Relaxed structures: AlN/Al0.0625Ga0.9375N on Al0.0625Ga0.9375N(0001)

Each layer is strained to the substrate's lattice, and an alloy is one quasirandom cell.

A superlattice of the two layers (Al25Ga23N48), relaxed in r2SCAN:
96
Lattice="6.354 0 0 -3.177 5.5027 0 0 0 30.2018" pbc="T T T"
N 3.177 1.833 0.646
N -1.588 4.586 0.646
N 1.588 4.586 0.646
N 0 1.834 0.651
Al 1.589 0.917 1.199
Al 4.765 0.917 1.199
Al 0 3.669 1.199
Al 3.177 3.668 1.196
N 1.589 0.917 3.091
N 4.765 0.917 3.091
N 0 3.669 3.091
N 3.177 3.668 3.089
Al 0 1.834 3.652
Al 3.177 1.834 3.652
Al -1.589 4.585 3.652
Al 1.589 4.585 3.652
N 0 1.834 5.542
N 3.177 1.834 5.542
N -1.589 4.585 5.542
N 1.589 4.585 5.542
Al 1.588 0.917 6.103
Al 4.765 0.917 6.103
Al 0 3.668 6.103
Al 3.177 3.668 6.102
N 1.588 0.917 7.992
N 4.766 0.917 7.992
N 0 3.668 7.992
N 3.177 3.668 7.992
Al 0 1.834 8.552
Al 3.177 1.834 8.552
Al -1.589 4.586 8.552
Al 1.588 4.586 8.552
N 0 1.834 10.441
N 3.177 1.834 10.441
N -1.589 4.585 10.441
N 1.589 4.585 10.441
Al 1.588 0.917 11.001
Al 4.765 0.917 11.001
Al 0 3.668 11.001
Al 3.177 3.668 11
N 1.589 0.917 12.89
N 4.765 0.917 12.89
N 0 3.669 12.89
N 3.177 3.668 12.89
Al 0 1.834 13.45
Al 3.177 1.834 13.448
Al -1.589 4.586 13.448
Al 1.589 4.586 13.448
N 0 1.834 15.34
N 3.177 1.835 15.341
N -1.589 4.585 15.341
N 1.589 4.585 15.341
Ga 1.589 0.917 15.976
Ga 4.765 0.917 15.976
Ga 0 3.669 15.976
Ga 3.177 3.669 15.978
N 1.589 0.917 17.936
N 4.765 0.917 17.936
N 0 3.669 17.936
N 3.177 3.669 17.94
Ga 0 1.834 18.558
Ga 3.177 1.833 18.562
Ga -1.587 4.586 18.562
Ga 1.587 4.586 18.562
N 0 1.834 20.516
N 3.177 1.832 20.525
N -1.586 4.587 20.525
N 1.586 4.587 20.525
Ga 1.585 0.919 21.15
Ga 4.769 0.919 21.15
Ga 0 3.665 21.15
Ga 3.177 3.669 21.141
N 1.553 0.938 23.116
N 4.801 0.938 23.116
N 0 3.627 23.116
N 3.177 3.669 23.096
Al 0 1.834 23.716
Ga 3.177 1.832 23.716
Ga -1.587 4.587 23.716
Ga 1.587 4.587 23.716
N 0 1.834 25.62
N 3.177 1.834 25.675
N -1.588 4.586 25.675
N 1.588 4.586 25.675
Ga 1.582 0.921 26.287
Ga 4.772 0.921 26.287
Ga 0 3.661 26.287
Ga 3.177 3.669 26.295
N 1.586 0.919 28.251
N 4.768 0.919 28.251
N 0 3.665 28.251
N 3.177 3.669 28.256
Ga 0 1.834 28.886
Ga 3.177 1.833 28.879
Ga -1.588 4.586 28.879
Ga 1.588 4.586 28.879
